Relaxed point defects in Hf3O3N2 (Cmcm)

Each is one defect in a periodic cell, named by the atoms that it adds and removes. Nearby atoms may have rearranged, and its site needn't be the most stable one. Unless it was free, the lattice is the bulk crystal's, which may come from another functional.

Ga in place of one Hf atom (GaHf29N20O30, charge +1), loosely relaxed in r2SCAN:
80
Lattice="0 -10.5097 0 0 0 10.5352 -10.0787 -5.2548 0" pbc="T T T"
Hf -8.085 -12.022 0.631
Hf -4.058 -12.03 0.602
Hf -10.074 -6.757 0.596
Hf -6.037 -6.766 0.59
Hf -2.023 -6.76 0.58
N -8.051 -7.36 0.829
N -4.033 -7.358 0.826
N -2.024 -2.075 0.819
N -6.074 -12.61 0.88
N -0.024 -7.359 0.872
O -0.072 -10.05 1.246
O -8.058 -10.047 1.223
O -4.004 -10.046 1.198
O -6.058 -4.806 1.236
O -2.04 -4.784 1.195
Hf -8.079 -8.521 2.624
Hf -4.055 -8.523 2.614
O -6.05 -7.868 2.638
O -2.056 -7.834 2.636
Hf -2.033 -3.2 2.61
O -0.003 -2.604 2.627
O -8.162 -13.09 2.737
Hf -0.069 -8.555 2.652
Hf -6.089 -3.237 2.66
O -4.066 -2.615 2.651
O -9.909 -15.352 4.017
O -4.118 -10.074 4.023
O -1.999 -4.733 4.008
O -8.161 -10.107 4.058
O -6.052 -4.811 4.056
N -8.069 -7.401 4.44
N -2.034 -2.074 4.428
N -6.1 -12.619 4.476
N -4.062 -7.401 4.48
N -0.192 -7.386 4.618
Hf -6.098 -6.768 4.637
Hf -2.143 -6.646 4.567
Hf -0.004 -1.531 4.645
Hf -8.104 -12.075 4.731
Hf -4.058 -12.035 4.663
N -1.202 -8.127 5.748
Ga -9.761 -14.545 5.815
Hf -8.123 -9.042 5.859
Hf -4.204 -9.019 5.852
Hf -6.059 -3.768 5.902
Hf -2.043 -3.706 5.879
N -6.087 -8.487 6.091
N -0.021 -3.174 6.109
N -4.055 -3.144 6.1
N -8.091 -13.725 6.154
O -2.218 -5.684 6.433
O -8.052 -10.996 6.511
O -4.003 -10.96 6.482
O -10.045 -5.758 6.484
O -6.077 -5.756 6.466
O -3.891 -7.969 7.685
O -6.046 -13.186 7.912
Hf -4.048 -12.525 7.909
O -8.045 -7.885 7.897
Hf -10.072 -7.256 7.907
Hf -6.038 -7.283 7.893
Hf -1.863 -7.166 7.867
O -2.024 -2.639 7.901
Hf -8.067 -12.526 7.957
O -10.034 -12.947 8.174
O -4.057 -10.975 9.316
O -10.076 -5.697 9.327
O -6.02 -5.722 9.301
O -1.963 -5.694 9.267
O -8.028 -10.969 9.355
N -10.067 -8.408 9.704
N -6.006 -8.41 9.66
N -2.032 -8.374 9.656
N -4.038 -3.15 9.719
N -8.047 -13.683 9.761
Hf -8.05 -8.992 9.927
Hf -3.998 -9.011 9.919
Hf -0.007 -8.964 9.934
Hf -2.014 -3.718 9.929
Hf -6.053 -3.755 9.958

Ga in place of one Hf atom (GaHf29N20O30, charge -1), relaxed in r2SCAN:
80
Lattice="0 -10.5097 0 0 0 10.5352 -10.0787 -5.2548 0" pbc="T T T"
Hf -8.057 -12.025 0.601
Hf -4.034 -12.029 0.595
Hf -6.044 -6.774 0.594
Hf -2.02 -6.771 0.6
Hf 0.001 -1.498 0.595
N -6.037 -12.613 0.839
N -4.04 -7.358 0.839
N -8.061 -7.349 0.834
N 0 -7.334 0.823
N -2.016 -2.095 0.833
O -10.074 -15.306 1.207
O -4.032 -10.059 1.219
O -8.061 -10.045 1.22
O -6.039 -4.805 1.218
O -2.013 -4.791 1.219
O -8.051 -13.135 2.61
Hf -8.068 -8.493 2.639
Hf -4.022 -8.507 2.643
Hf -0.001 -8.488 2.634
O -10.077 -7.868 2.63
O -6.041 -7.871 2.645
O -2.026 -7.879 2.611
Hf -6.058 -3.252 2.643
Hf -2.012 -3.238 2.639
O -4.036 -2.617 2.645
O -10.077 -15.3 4.009
O -4.014 -10.068 4.053
O -8.045 -10.049 4.052
O -6.062 -4.814 4.052
O -2.026 -4.794 4.051
N 0.001 -7.259 4.325
N -8.057 -7.351 4.44
N -2.021 -2.095 4.44
N -6.075 -12.63 4.453
N -4.002 -7.374 4.453
Hf -8.114 -12.029 4.671
Hf -4.048 -12.045 4.67
Hf -6.028 -6.79 4.671
Hf -1.963 -6.774 4.671
Hf 0 -1.475 4.678
Ga -10.077 -14.312 5.745
Hf -8.057 -8.994 5.868
Hf -3.961 -9.007 5.877
Hf -6.117 -3.753 5.878
Hf -2.019 -3.739 5.867
N -8.185 -13.712 6.107
N -1.89 -8.457 6.108
N -6.022 -8.437 6.097
N -4.054 -3.181 6.097
N 0.001 -3.15 6.1
O -8.07 -10.972 6.484
O -4.03 -10.982 6.486
O -10.077 -5.688 6.468
O -6.047 -5.728 6.486
O -2.012 -5.717 6.484
O -6.068 -13.177 7.874
Hf -8.111 -12.528 7.9
Hf -4.046 -12.541 7.889
O -8.057 -7.885 7.892
O -4.009 -7.924 7.875
Hf -6.028 -7.287 7.89
Hf -1.963 -7.274 7.899
Hf -10.077 -7.222 7.874
O -2.021 -2.63 7.892
O -10.077 -12.961 8.126
O -8.035 -10.961 9.323
O -4.049 -10.976 9.314
O -6.034 -5.721 9.313
O -2.047 -5.707 9.323
O -0.003 -0.442 9.315
N -8.041 -13.674 9.72
N -10.078 -8.399 9.689
N -6.046 -8.415 9.695
N -2.035 -8.42 9.719
N -4.031 -3.16 9.696
Hf -8.068 -8.993 9.929
Hf -4.029 -9.004 9.936
Hf 0.001 -8.967 9.924
Hf -6.048 -3.749 9.936
Hf -2.009 -3.739 9.929

Ga in place of one Hf atom (GaHf29N20O30, charge +3), loosely relaxed in r2SCAN:
80
Lattice="0 -10.5097 0 0 0 10.5352 -10.0787 -5.2548 0" pbc="T T T"
Hf -8.092 -12.014 0.591
Hf -4.078 -12.031 0.613
Hf -10.066 -6.789 0.58
Hf -6.038 -6.765 0.609
Hf -2.028 -6.754 0.667
N -8.048 -7.362 0.828
N -2.033 -2.063 0.816
N -6.103 -12.621 0.857
N -4.023 -7.36 0.888
N -0.02 -7.383 0.852
O -8.062 -10.056 1.21
O -4.028 -10.053 1.233
O -0.039 -10.058 1.204
O -6.07 -4.804 1.223
O -2.023 -4.777 1.232
Hf -0.007 -8.632 2.54
Hf -8.08 -8.521 2.616
Hf -4.067 -8.543 2.645
Hf -6.057 -3.263 2.625
Hf -2.042 -3.183 2.6
O -4.061 -2.594 2.625
O -0.009 -2.594 2.625
O -8.15 -13.126 2.75
O -6.048 -7.879 2.663
O -1.988 -7.843 2.727
O -9.898 -15.321 4.04
O -8.149 -10.093 4.037
O -2.148 -4.714 4.013
O -4.11 -10.072 4.061
O -6.014 -4.818 4.055
N -6.031 -12.617 4.444
N -8.085 -7.395 4.438
N -2.028 -2.091 4.441
N -4.073 -7.427 4.53
Hf -2.246 -6.577 4.549
Hf -6.127 -6.767 4.64
Hf -0.018 -1.55 4.633
Hf -7.935 -12.039 4.664
Hf -4.024 -12.025 4.672
N -0.181 -7.222 4.674
N -0.782 -8.002 5.47
Ga -9.538 -14.678 5.86
Hf -8.151 -9.042 5.861
Hf -4.29 -9.045 5.901
Hf -6.008 -3.785 5.895
Hf -2.053 -3.708 5.905
N -8.023 -13.678 6.084
N -6.137 -8.478 6.11
N -0.04 -3.174 6.104
N -4.044 -3.144 6.118
O -2.154 -5.756 6.428
O -8.047 -10.999 6.471
O -4.009 -10.967 6.503
O -10.075 -5.777 6.493
O -6.109 -5.751 6.473
O -3.911 -7.956 7.695
O -6.066 -13.168 7.906
Hf -8.093 -12.516 7.918
Hf -4.062 -12.521 7.929
O -8.068 -7.897 7.913
Hf -6.079 -7.268 7.919
O -2.036 -2.668 7.918
Hf -0.013 -2.028 7.924
O -0.06 -7.757 7.997
Hf -1.979 -7.113 8.035
O -8.069 -10.971 9.319
O -4.064 -10.968 9.333
O -6.032 -5.724 9.31
O -0.015 -0.453 9.314
O -2.028 -5.68 9.35
N -8.094 -13.675 9.693
N -6.005 -8.405 9.678
N -2.053 -8.362 9.711
N -4.062 -3.152 9.728
N 0.001 -3.163 9.719
Hf -8.05 -8.997 9.926
Hf -0.028 -8.979 9.871
Hf -6.077 -3.75 9.929
Hf -4.021 -9.024 9.963
Hf -2.041 -3.69 9.96

Ga in place of one Hf atom (GaHf29N20O30, atomic moments summing to 0.7 μB), loosely relaxed in r2SCAN:
80
Lattice="0 -10.5097 0 0 0 10.5352 -10.0787 -5.2548 0" pbc="T T T"
Hf -8.054 -12.022 0.605
Hf -4.038 -12.029 0.592
Hf -6.038 -6.776 0.593
Hf -2.02 -6.768 0.606
Hf 0.001 -1.511 0.589
N -10.077 -12.597 0.842
N -6.043 -12.614 0.839
N -4.031 -7.359 0.842
N -8.058 -7.349 0.827
N -2.019 -2.096 0.828
O -10.072 -15.314 1.213
O -4.023 -10.059 1.217
O -8.056 -10.045 1.217
O -6.046 -4.803 1.215
O -2.014 -4.791 1.219
Hf -10.075 -13.786 2.609
O -8.062 -13.12 2.631
Hf -8.065 -8.486 2.63
Hf -4.021 -8.508 2.636
O -10.077 -7.855 2.63
O -6.037 -7.873 2.644
O -2.006 -7.861 2.641
Hf -6.056 -3.255 2.634
Hf -2.013 -3.234 2.629
O -4.037 -2.616 2.644
O -8.086 -10.047 4.042
O -0.009 -10.032 4.034
O -1.989 -4.798 4.046
O -4.015 -10.064 4.053
O -6.055 -4.809 4.05
N -10.069 -12.492 4.369
N -8.058 -7.351 4.437
N -2.018 -2.101 4.438
N -6.059 -12.626 4.452
N -4.015 -7.373 4.454
Hf -8.028 -11.996 4.677
Hf -4.031 -12.04 4.664
Hf -6.042 -6.782 4.668
Hf -2.039 -6.753 4.683
Hf 0 -1.489 4.669
Ga -0.012 -9.139 5.819
Hf -8.057 -8.982 5.873
Hf -3.976 -9.01 5.878
Hf -6.097 -3.753 5.876
Hf -2.017 -3.734 5.872
N -8.239 -13.689 6.065
N -6.016 -8.435 6.092
N -1.857 -8.442 6.082
N -4.062 -3.187 6.088
N 0.001 -3.155 6.098
O -8.011 -10.961 6.483
O -4.013 -10.982 6.482
O -6.067 -5.722 6.484
O -2.056 -5.711 6.488
O -0.001 -0.457 6.481
O -6.089 -13.192 7.847
Hf -8.12 -12.509 7.913
Hf -4.051 -12.542 7.888
O -8.052 -7.892 7.888
O -3.996 -7.931 7.861
Hf -6.022 -7.286 7.891
Hf -1.963 -7.261 7.914
O -2.028 -2.635 7.886
Hf 0.001 -1.984 7.885
O 0 -7.708 8.123
O -8.049 -10.961 9.32
O -4.056 -10.978 9.308
O -6.029 -5.723 9.311
O -2.039 -5.708 9.325
O -0.002 -0.444 9.316
N -8.046 -13.668 9.715
N -6.039 -8.415 9.692
N -2.029 -8.418 9.72
N -4.041 -3.159 9.689
N -0.001 -3.152 9.689
Hf -10.077 -14.227 9.922
Hf -8.063 -8.99 9.927
Hf -4.024 -9.007 9.933
Hf -6.054 -3.753 9.931
Hf -2.016 -3.737 9.927

Ga in place of one Hf atom (GaHf29N20O30, charge +2, atomic moments summing to 0.7 μB), loosely relaxed in r2SCAN:
80
Lattice="0 -10.5097 0 0 0 10.5352 -10.0787 -5.2548 0" pbc="T T T"
Hf -8.087 -12.018 0.615
Hf -4.069 -12.029 0.607
Hf -10.07 -6.764 0.594
Hf -6.043 -6.761 0.6
Hf -2.035 -6.762 0.645
N -8.052 -7.36 0.831
N -2.028 -2.067 0.821
N -6.085 -12.613 0.862
N -4.04 -7.359 0.858
N -0.023 -7.364 0.868
O -4.023 -10.05 1.216
O -8.056 -10.05 1.218
O -0.06 -10.047 1.233
O -6.066 -4.802 1.227
O -2.04 -4.78 1.22
Hf -0.03 -8.575 2.611
Hf -8.079 -8.52 2.624
Hf -4.065 -8.537 2.632
Hf -6.073 -3.249 2.638
Hf -2.038 -3.187 2.609
O -4.062 -2.6 2.639
O -0.006 -2.596 2.63
O -8.137 -13.105 2.719
O -6.051 -7.867 2.657
O -2.043 -7.849 2.658
O -9.867 -15.347 4.024
O -8.152 -10.099 4.047
O -4.125 -10.077 4.045
O -2.053 -4.721 4.012
O -6.024 -4.816 4.052
N -8.075 -7.399 4.443
N -2.031 -2.082 4.439
N -6.07 -12.619 4.459
N -4.054 -7.422 4.515
Hf -2.175 -6.611 4.541
N -0.172 -7.328 4.575
Hf -6.111 -6.766 4.637
Hf -0.009 -1.541 4.636
Hf -8.029 -12.062 4.69
Hf -4.044 -12.034 4.669
N -0.904 -8.05 5.518
Ga -9.63 -14.631 5.849
Hf -8.144 -9.045 5.859
Hf -4.264 -9.037 5.884
Hf -6.033 -3.776 5.897
Hf -2.047 -3.711 5.893
N -8.053 -13.701 6.12
N -6.119 -8.482 6.106
N -0.033 -3.177 6.111
N -4.05 -3.148 6.111
O -2.178 -5.733 6.426
O -8.052 -11 6.488
O -4.009 -10.967 6.495
O -10.073 -5.775 6.492
O -6.097 -5.754 6.469
O -3.896 -7.965 7.688
O -6.059 -13.176 7.911
Hf -8.089 -12.522 7.937
Hf -4.056 -12.525 7.92
O -8.061 -7.889 7.908
Hf -6.071 -7.271 7.91
O -2.032 -2.658 7.914
Hf -0.009 -2.018 7.921
Hf -1.93 -7.123 7.984
O -0.018 -7.73 8.086
O -8.056 -10.969 9.335
O -4.06 -10.971 9.324
O -6.031 -5.719 9.306
O -2.007 -5.684 9.317
O -0.008 -0.445 9.323
N -8.076 -13.676 9.729
N -10.075 -8.412 9.717
N -6.009 -8.406 9.668
N -2.049 -8.361 9.697
N -4.051 -3.151 9.724
Hf -8.054 -8.994 9.93
Hf -4.015 -9.017 9.944
Hf -0.021 -8.97 9.915
Hf -6.068 -3.746 9.941
Hf -2.03 -3.698 9.955
